Relaxed structures from a DFT study of gaseous MoO2EtCl; name: chloro(ethyl)dioxomolybdenum

They can include metastable forms and fragments. An ion may have rearranged or come apart. Learned potentials proposed many of the starting structures.

The neutral form of Mo(O)2EtCl (2 C, 1 Cl, 5 H, 1 Mo and 2 O atoms, singlet), relaxed in ωB97X-D3(BJ):
11
pbc="F F F"
Mo 0.465 0.84 1.226
O 2.092 0.591 0.969
O 0.12 0.538 2.827
C -0.112 -0.518 -1.342
C -0.478 -0.67 0.136
H 0.955 -0.689 -1.502
H -0.664 -1.237 -1.954
H -0.352 0.48 -1.72
H -0.191 -1.645 0.536
H -1.552 -0.539 0.315
Cl -0.281 2.849 0.509

The cation of Mo(O)2EtCl (2 C, 1 Cl, 5 H, 1 Mo and 2 O atoms, charge +1, doublet), relaxed in ωB97X-D3(BJ):
11
pbc="F F F"
Mo 0.479 0.867 1.182
O 2.09 0.588 0.983
O 0.149 0.607 2.771
C -0.112 -0.482 -1.305
C -0.612 -0.834 0.038
H 0.97 -0.581 -1.425
H -0.551 -1.26 -1.971
H -0.488 0.468 -1.694
H -0.154 -1.663 0.588
H -1.642 -0.594 0.314
Cl -0.129 2.884 0.518

The anion of Mo(O)2EtCl (2 C, 1 Cl, 5 H, 1 Mo and 2 O atoms, charge -1, doublet), relaxed in ωB97X-D3(BJ):
11
pbc="F F F"
Mo 0.635 0.898 1.234
O 0.22 2.453 0.651
O 2.252 0.348 1.105
C -0.125 -0.458 -1.439
C -0.503 -0.465 0.042
H 0.928 -0.723 -1.571
H -0.724 -1.162 -2.035
H -0.26 0.54 -1.868
H -0.368 -1.463 0.477
H -1.56 -0.207 0.18
Cl -0.496 0.239 3.223
